Relaxed structures: amorphous Zn62Ga28Sn10 oxide

A learned potential made each cell by melting and quenching, and DFT then relaxed it at 0 K.

A cell of the glass, with its volume free (Ga12O56Sn5Zn28), relaxed in r2SCAN+rVV10:
101
Lattice="10.7248 0 0 0 10.7248 0 0 0 10.7248" pbc="T T T"
O 6.031 8.127 0.071
Zn 8.088 1.507 0.457
O 3.495 6.237 0.696
O 3.814 3.167 0.911
O 10.432 9.886 0.946
O 4.759 0.188 1.116
O 9.521 4.69 1.12
Zn 7.537 9.063 1.142
Ga 5.168 1.968 1.185
Ga 8.046 5.856 1.239
Zn 10.552 7.972 1.242
Zn 4.579 4.84 1.516
O 0.343 2.037 1.733
Zn 2.304 2.138 1.708
O 6.55 4.898 1.721
Zn 3.186 9.877 1.661
O 8.621 7.512 1.76
O 8.558 0.98 2.201
Ga 10.404 3.653 2.341
Zn 2.868 6.762 2.468
O 0.995 7.334 2.612
Sn 10.397 0.241 2.663
O 5.904 2.041 2.894
O 3.635 8.494 2.924
O 6.968 9.331 3.01
O 1.706 10.409 2.967
Zn 7.115 3.638 3.107
O 0.911 4.628 3.296
O 3.819 5.231 3.33
Zn 7.072 0.486 3.351
O 8.963 3.541 3.479
O 2.866 2.203 3.57
Zn 5.36 8.494 3.617
Zn 8.479 8.058 3.723
O 9.862 9.491 3.925
Zn 1.824 8.73 3.953
Ga 0.535 6.259 4.139
Zn 4.633 2.224 4.39
O 6.216 6.809 4.399
O 10.694 1.342 4.471
Zn 2.259 3.97 4.469
Zn 1.913 0.877 4.574
O 9.537 6.585 4.655
Ga 9.233 2.38 4.845
Sn 5.029 5.183 4.903
O 6.454 3.795 4.955
O 7.821 1.165 5.068
O 1.913 7.177 5.051
Zn 9.005 10.288 5.465
O 3.792 3.691 5.631
O 5.199 9.118 5.555
O 8.078 8.569 5.877
O 4.94 1.342 6.148
O 1.242 4.798 6.139
Zn 6.73 2.31 6.328
Sn 6.328 7.546 6.332
O 2.302 0.432 6.382
O 9.3 3.342 6.396
Ga 9.351 7.247 6.381
O 4.872 6.147 6.617
Zn 3.191 2.266 6.929
Zn 1.892 6.597 6.921
O 9.723 0.156 7.135
O 7.856 6.285 7.119
Sn 5.328 10.334 7.094
Ga 0.249 3.758 7.238
O 0.152 7.466 7.277
Ga 0.774 0.517 7.43
Ga 8.241 4.503 7.474
O 6.929 0.71 7.764
O 1.21 2.317 7.882
O 6.777 3.555 7.99
Zn 4.273 5.043 8.13
O 5.997 8.601 8.05
O 9.847 4.658 8.413
O 3.923 3.153 8.554
O 2.963 6.547 8.614
Sn 8.46 10.589 8.745
O 4.566 0.204 8.89
Zn 5.583 2.097 8.871
O 0.959 10.078 8.885
Zn 0.007 8.322 8.972
O 8.785 8.665 8.994
Zn 7.268 7.405 9.309
O 5.513 5.88 9.416
Zn 2.739 10.381 9.505
O 9.374 1.332 9.743
Zn 2.356 2.914 9.746
Zn 6.625 4.419 9.984
Ga 10.154 5.181 10.145
O 8.121 5.779 10.083
Ga 4.392 7.227 10.1
Zn 1.985 5.964 10.195
O 1.116 4.266 10.308
O 0.223 6.923 10.341
Ga 5.366 9.878 10.386
Zn 0.297 0.658 10.498
O 3.585 8.94 10.476
O 7.202 10.476 10.476
O 6.453 2.535 10.638
O 2.172 1.15 10.661

A cell of the glass, with its volume free (Ga12O53Sn4Zn27), relaxed in r2SCAN+rVV10:
96
Lattice="10.5679 0 0 0 10.5679 0 0 0 10.5679" pbc="T T T"
O 8.181 8.082 0.018
O 2.295 1.791 0.19
Zn 1.779 5.84 0.515
O 9.382 10.527 0.655
Sn 8.114 3.63 0.767
Zn 5.367 9.481 0.802
O 3.493 10.019 0.776
Ga 5.187 6.118 0.914
Zn 2.598 8.379 1.092
O 10.049 2.716 1.244
O 3.675 5.034 1.156
O 0.614 8.346 1.214
O 6.432 2.481 1.306
Zn 7.567 8.033 1.799
Zn 2.747 0.914 1.938
Ga 10.091 0.952 1.996
O 0.748 5.73 2.102
O 6.273 6.617 2.282
O 3.547 7.409 2.471
O 6.356 9.454 2.502
Zn 0.447 3.955 2.749
O 8.147 4.109 2.714
Ga 0.066 7.315 2.686
O 1.07 0.491 2.873
Ga 5.501 2.456 2.884
O 2.297 3.486 3.029
Ga 3.451 4.91 3.094
O 8.887 7.593 3.145
O 4.084 1.383 3.227
O 8.97 1.075 3.462
O 5.157 4.18 3.541
Zn 6.824 5.389 3.615
Zn 5.314 8.148 3.58
Zn 7.225 0.087 3.734
Ga 2.764 7.625 4.161
O 6.621 1.965 4.348
Sn 8.494 2.86 4.327
O 0.939 7.771 4.259
Zn 2.897 2.346 4.492
O 10.287 3.715 4.56
Zn 0.63 0.296 4.706
O 3.197 5.886 4.664
O 3.891 8.927 4.772
O 6.485 7.035 4.898
Ga 8.227 7.807 4.862
O 7.718 9.504 5.194
O 7.52 4.457 5.256
Zn 5.74 3.45 5.555
O 1.542 1.768 5.732
Zn 0.635 6.732 5.95
O 3.875 3.271 6.02
O 9.258 6.778 6.004
O 9.028 2.048 6.221
O 10.531 10.05 6.253
Sn 0.289 3.159 6.494
Zn 3.11 5.098 6.459
Zn 3.491 9.288 6.593
Zn 8.571 10.422 6.592
Ga 8.278 5.373 6.7
Zn 5.786 7.054 6.664
O 1.2 4.955 6.779
O 2.15 7.767 6.862
O 6.441 3.459 7.404
Zn 3.821 2.148 7.514
O 7.189 0.761 7.607
O 5.049 8.555 7.599
O 9.327 4.159 7.66
O 4.449 5.777 7.728
Ga 7.96 2.496 7.768
Ga 0.312 0.155 7.914
O 3.689 0.306 7.885
O 7.086 6.105 7.91
Zn 5.709 10.261 8.133
O 0.436 1.966 8.284
Ga 5.65 4.621 8.582
Ga 1.557 7.83 8.552
O 9.286 9.975 8.647
O 10.465 7.198 9.009
Zn 4.329 7.368 8.959
Zn 10.366 5.197 9.077
O 1.291 9.651 9.143
O 4.482 3.101 9.169
Zn 2.889 0.241 9.681
O 7.912 2.41 9.677
Zn 8.006 0.375 9.815
Zn 7.664 6.455 9.76
O 1.398 4.38 9.856
O 2.622 7.233 9.94
O 6.076 0.114 10.032
Zn 5.756 2.001 10.128
Zn 0.585 2.596 10.147
Sn 9.976 8.831 10.227
O 6.262 4.992 10.338
Zn 3.132 3.541 10.509
O 8.986 5.161 10.468
O 5.353 7.673 10.523

A cell of the glass, with its volume free (Ga14O57Sn4Zn28), relaxed in r2SCAN+rVV10:
103
Lattice="10.662 0 0 0 10.662 0 0 0 10.662" pbc="T T T"
O 6.922 8.862 0.009
Ga 3.487 9.344 0.064
Zn 8.923 1.18 0.21
O 9.225 3.195 0.31
Zn 1.534 1.057 0.437
O 7.04 1.049 0.59
O 4.259 7.596 0.607
Ga 7.978 4.548 0.687
Zn 6.228 7.138 0.736
Zn 0.297 3.938 1.108
O 6.172 4.178 1.112
Zn 0.453 9.133 1.128
O 2.16 10.02 1.16
O 10.355 0.424 1.291
Zn 2.898 6.12 1.498
Zn 6.824 10.039 1.532
O 4.767 10.061 1.524
O 1.449 2.419 1.869
O 9.072 5.065 2.165
O 1.208 5.239 2.287
O 10.315 7.869 2.394
Ga 4.583 8.369 2.506
O 6.068 7.291 2.668
Zn 3.826 0.478 2.895
Ga 0.408 1.074 2.937
O 3.915 4.694 2.855
O 7.37 2.446 3.019
Sn 5.639 3.574 2.998
O 2.995 7.536 3.027
Zn 2.283 3.606 3.179
O 7.604 9.696 3.244
Ga 8.637 3.772 3.437
Sn 10.517 6.133 3.537
Ga 9.323 8.904 3.566
O 9.977 2.4 3.677
O 2.044 0.394 3.823
O 4.519 2.092 3.799
O 6.905 4.683 4.127
O 4.583 9.563 4.058
O 9.912 10.583 4.065
Zn 8.222 1.109 4.212
Zn 6.94 6.598 4.236
Zn 3.341 6.049 4.273
Zn 2.429 9.077 4.276
O 8.922 7.294 4.5
Ga 6.333 9.594 4.647
O 9.699 4.662 4.737
O 1.429 6.047 4.942
O 1.731 3.239 4.998
O 0.627 8.591 4.957
O 6.704 0.516 5.462
Zn 2.291 1.449 5.522
Ga 10.365 2.912 5.537
O 6.616 8.052 5.596
Zn 5.133 1.603 5.686
O 4.531 5.753 5.728
Ga 0.039 10.095 5.87
O 8.536 2.391 6.032
Zn 7.552 4.08 6
O 3.025 8.307 6.042
O 0.424 1.239 6.219
Ga 1.4 7.381 6.304
Zn 1.671 4.612 6.37
Zn 4.849 7.57 6.371
O 8.977 9.662 6.47
O 5.736 3.253 6.62
Sn 8.627 7.619 6.57
O 7.713 5.822 6.665
O 3.621 0.94 6.872
Zn 8.145 0.673 7.065
Ga 4.559 4.609 7.146
O 0.072 3.793 7.214
O 10.482 7.233 7.305
O 1.149 9.799 7.489
O 2.266 6.088 7.673
Zn 3.206 9.569 7.664
O 3.071 3.637 7.846
O 4.859 8.449 8.076
Zn 0.537 0.803 8.215
Zn 6.614 2.584 8.234
O 6.677 0.565 8.395
O 7.794 7.849 8.359
Zn 7.145 5.893 8.531
Ga 3.435 1.825 8.555
O 5.2 5.499 8.673
Zn 6.47 9.211 8.726
O 7.813 3.948 8.807
Zn 0.66 8.325 8.764
O 9.471 1.409 8.87
Sn 9.732 3.421 8.882
Ga 2.049 4.808 9.031
Zn 3.877 7.009 9.126
O 1.768 1.766 9.361
O 2.519 8.408 9.391
O 4.979 2.534 9.483
O 4.09 0.104 9.595
O 0.449 4.534 9.851
Ga 5.728 0.853 10.04
Zn 8.6 7.906 10.178
O 10.222 8.722 10.202
Zn 4.893 4.332 10.314
O 3.153 5.173 10.465
O 7.654 6.15 10.505

A cell of the glass, with its volume free (Ga12O56Sn5Zn28), relaxed in r2SCAN+rVV10:
101
Lattice="10.6714 0 0 0 10.6714 0 0 0 10.6714" pbc="T T T"
O 8.924 1.081 0.16
O 7.837 4.87 0.176
Zn 6.341 6.366 0.155
Ga 7.057 0.89 0.376
O 5.985 2.361 0.414
Zn 1.286 4.504 0.354
O 2.585 2.906 0.659
Zn 2.343 7.068 0.726
Ga 0.289 9.64 0.795
O 5.097 5.053 0.933
O 3.691 0.04 1.033
Zn 9.112 7.481 1.027
O 0.864 0.698 1.077
O 7.134 7.623 1.375
Ga 2.526 1.321 1.632
Zn 10.036 1.827 1.673
Zn 5.547 3.412 1.917
O 1.764 5.586 1.949
O 3.796 7.492 1.925
Zn 8.484 4.437 1.968
Zn 5.141 10.163 2.016
O 6.907 0.189 2.13
O 10.091 8.862 2.248
O 10.215 3.576 2.475
Zn 4.042 5.666 2.498
O 9.32 6.151 2.561
Ga 6.342 7.706 2.992
Zn 8.547 9.827 3.038
O 7.134 3.486 3.114
O 9.218 0.985 3.23
Sn 0.332 5.227 3.253
Zn 7.372 1.599 3.49
O 2.702 1.697 3.48
Zn 3.264 8.394 3.503
O 4.526 3.959 3.551
O 5.153 9.067 3.589
O 1.88 9.713 3.586
O 5.664 6.196 3.817
Zn 0.31 8.693 3.996
O 7.697 8.379 4.156
Ga 3.084 3.28 4.405
Zn 8.814 6.851 4.499
O 1.755 4.594 4.59
Ga 2.079 0.429 4.727
O 0.238 6.811 4.674
Sn 6.577 4.569 4.774
O 8.554 5.01 4.947
O 6.8 0.708 5.086
Zn 9.715 1.105 5.068
Zn 6.251 9.586 5.163
O 9.851 9.743 5.19
O 2.961 7.506 5.261
O 0.836 1.381 5.729
Zn 4.778 6.852 5.695
Sn 1.618 6.175 6.147
O 8.787 2.351 6.196
O 3.224 2.82 6.192
O 6.393 5.98 6.243
O 5.945 3.263 6.253
O 2.725 10.522 6.378
O 5.331 8.607 6.522
Zn 9.309 4.224 6.557
Zn 1.298 3.082 6.742
Ga 9.329 9.103 6.802
Sn 7.08 1.531 6.907
Zn 3.241 8.77 6.918
O 0.474 4.768 6.99
O 3.532 5.594 6.961
Ga 4.452 3.975 7.333
Ga 1.163 0.373 7.534
O 9.45 7.458 7.536
O 7.838 10.03 7.52
Zn 3.802 1.243 7.617
O 5.505 0.488 7.67
O 1.633 7.52 7.728
Ga 6.941 5.926 7.966
O 10.591 9.829 8.039
O 8.424 4.848 8.181
O 0.564 2.028 8.277
Sn 5.984 9.215 8.377
O 3.658 2.982 8.715
O 5.619 4.744 8.704
Zn 3.264 6.715 8.677
O 7.688 2.072 8.751
O 4.058 8.566 8.844
O 2.503 0.425 8.906
Ga 0.049 7.914 8.931
O 6.649 7.361 9.064
Zn 9.574 2.207 9.258
Zn 8.63 10.23 9.382
Zn 1.999 2.2 9.614
Zn 6.792 3.519 9.704
Ga 9.369 5.103 9.739
O 2.674 5.613 10.07
Zn 3.123 9.73 10.12
O 6.673 10.042 10.074
Zn 4.041 4.168 10.24
O 10.362 6.529 10.24
O 10.407 3.674 10.263
O 9.646 8.952 10.309
O 1.56 8.613 10.554

A cell of the glass, with its volume free (Ga12O53Sn4Zn27), relaxed in r2SCAN+rVV10:
96
Lattice="10.5911 0 0 0 10.5911 0 0 0 10.5911" pbc="T T T"
Zn 0.2 7.924 0.02
O 1.144 1.915 0.276
O 6.404 6.279 0.381
O 3.772 5.051 0.732
O 4.266 2.412 0.911
Zn 8.018 7.006 1.07
Zn 0.933 0.138 1.182
Zn 8.344 0.117 1.215
O 6.497 0.543 1.487
Zn 4.92 6.595 1.517
O 0.559 5.127 1.559
O 3.187 7.67 1.595
O 2.934 10.415 1.552
Zn 0.794 3.148 1.68
O 8.008 8.761 1.935
O 0.348 7.858 1.974
O 9.98 0.114 2.304
Zn 4.756 0.881 2.27
Zn 3.896 3.794 2.399
Sn 1.708 6.553 2.513
O 9.552 3.124 2.59
Ga 9.68 4.873 2.847
O 8.226 5.931 2.751
Zn 9.668 8.89 2.957
Ga 3.116 9.287 3.044
Zn 6.525 8.907 3.142
O 1.424 2.188 3.196
O 5.615 7.096 3.286
O 5.444 4.336 3.446
O 2.798 5.178 3.518
O 4.834 9.845 3.547
Zn 10.111 1.593 3.593
O 4.233 2.09 3.806
O 2.417 7.794 4.091
Sn 6.789 5.623 4.182
O 0.057 5.757 4.299
O 2.079 10.324 4.31
Zn 3.977 6.673 4.444
Sn 2.516 1.627 4.716
Ga 5.561 3.061 4.878
O 9.996 8.656 4.907
O 7.314 3.891 5.111
Zn 1.635 4.836 5.129
O 7.173 9.366 5.061
O 9.278 1.053 5.201
Ga 9.61 6.853 5.414
Zn 1.341 8.918 5.362
Zn 5.483 10.429 5.354
O 7.819 6.748 5.478
Ga 8.799 9.958 5.695
O 1.483 3.053 5.778
O 5.27 6.274 5.81
O 6.175 1.546 5.895
Zn 8.132 2.401 5.953
O 4.447 3.523 6.34
Zn 6.347 7.93 6.328
O 3.117 1.136 6.634
O 2.5 5.832 6.57
O 4.839 9.236 6.762
Ga 4.224 5.222 6.927
O 10.018 6.779 7.215
O 1.522 8.85 7.251
Zn 5.045 1.867 7.549
Zn 3.129 9.91 7.463
O 9.023 9.913 7.552
Sn 1.977 2.613 7.667
Zn 1.358 6.908 7.704
O 8.39 2.447 7.879
O 0.612 1.258 8.198
O 6.961 7.946 8.276
O 7.417 5.446 8.374
Ga 8.568 6.917 8.354
Zn 0.314 9.961 8.392
Ga 8.132 0.675 8.479
O 6.293 0.583 8.738
O 4.561 5.358 8.748
Zn 5.39 9.433 8.728
O 0.873 3.816 8.769
O 3.635 2.682 8.852
Ga 7.845 3.816 9.065
Ga 5.973 6.588 9.227
O 3.633 10.462 9.289
Ga 10.352 2.276 9.584
O 1.379 6.606 9.626
O 4.51 7.873 9.643
O 6.246 3.235 9.759
Zn 3.209 6.39 9.938
Zn 0.086 5.156 10.025
O 9.053 0.834 10.077
Ga 4.526 3.834 10.102
O 9.259 6.893 10.091
O 9.299 3.754 10.197
O 1.045 9.535 10.17
Zn 2.997 1.351 10.376
Zn 6.149 1.51 10.546
Zn 3.052 9.078 10.562

A cell of the glass, with its volume free (Ga12O55Sn5Zn27), relaxed in r2SCAN+rVV10:
99
Lattice="10.6415 0 0 0 10.6415 0 0 0 10.6415" pbc="T T T"
O 7.355 0.212 0.046
O 1.071 4.86 0.035
Zn 8.947 1.309 0.117
Zn 0.39 3.086 0.233
Zn 8.125 4.145 0.234
O 6.347 4.955 0.231
O 10.264 10.552 0.189
O 4.778 1.768 0.58
O 0.801 7.667 0.742
O 3.516 4.265 0.788
O 9.074 5.867 0.802
Ga 1.225 0.564 0.87
Zn 7.421 7.024 0.945
Zn 4.838 8.183 1.025
O 2.562 9.958 0.976
Zn 10.034 8.963 1.412
O 8.397 2.668 1.453
O 0.785 2.064 1.819
Sn 5.051 5.04 1.831
Zn 1.977 4.731 1.904
Zn 7.135 10.112 1.941
O 5.808 6.835 2.149
O 8.239 8.515 2.085
Zn 4.604 0.765 2.201
O 5.278 9.541 2.235
Zn 9.865 5.803 2.732
Ga 7.279 2.667 2.87
Zn 2.455 9.456 2.937
O 0.499 9.728 2.882
O 6.507 1.006 3.072
O 5.727 3.656 3.083
O 0.509 4.426 3.097
O 3.431 5.244 3.173
Zn 10.287 2.514 3.262
O 3.181 0.626 3.515
O 8.119 5.4 3.512
Zn 7.944 7.354 3.738
O 3.439 8.073 3.774
Zn 5.209 8.742 4.08
O 8.566 2.731 4.209
O 9.95 7.279 4.154
Zn 4.517 3.85 4.637
Ga 3.263 6.499 4.596
Sn 10.535 9.082 4.68
Zn 1.244 4.272 4.933
Zn 6.034 1.085 4.952
O 0.236 1.665 5.012
Ga 8.555 4.413 5.021
Sn 2.144 1.093 5.122
O 8.946 10.144 5.094
O 6.737 7.681 5.222
O 2.73 3.084 5.254
O 1.631 9.76 5.452
O 5.421 10.015 5.492
O 4.538 5.603 5.585
O 1.773 6.129 5.583
O 10.185 4.812 5.81
O 5.319 2.614 6.004
Ga 9.305 1.135 6.104
Zn 7.295 9.553 6.118
O 7.17 4.642 6.201
Ga 6.146 6.185 6.168
O 7.397 1.007 6.412
Sn 0.214 6.362 6.814
O 10.492 8.298 6.764
O 8.907 2.861 6.852
Ga 6.992 2.787 6.974
O 2.884 0.962 7.05
Zn 3.68 2.799 7.08
Zn 2.065 8.879 7.167
Zn 4.461 10.205 7.16
O 3.862 8.342 7.276
O 10.221 0.458 7.684
O 1.049 3.374 7.932
O 7.956 9.124 7.916
Ga 9.883 3.702 8.089
O 6.118 6.332 8.061
Zn 1.249 1.318 8.255
O 9.48 5.587 8.358
Ga 10.042 9.378 8.402
O 1.343 6.467 8.504
Zn 7.829 7.176 8.639
O 6.622 3.013 8.764
O 3.824 3.739 8.785
Zn 4.699 7.576 8.778
O 5.41 10.606 8.76
Zn 2.128 4.729 8.899
O 1.321 9.389 8.895
Zn 5.657 4.657 9.064
Ga 6.868 9.666 9.337
O 9.417 7.994 9.553
Zn 6.029 1.521 9.796
O 9.43 3.048 9.788
O 1.9 1.785 10.098
Sn 10.535 6.407 10.096
O 6.431 8.033 10.126
Ga 3.486 2.722 10.41
O 3.612 7.556 10.364
Ga 2.1 8.605 10.395
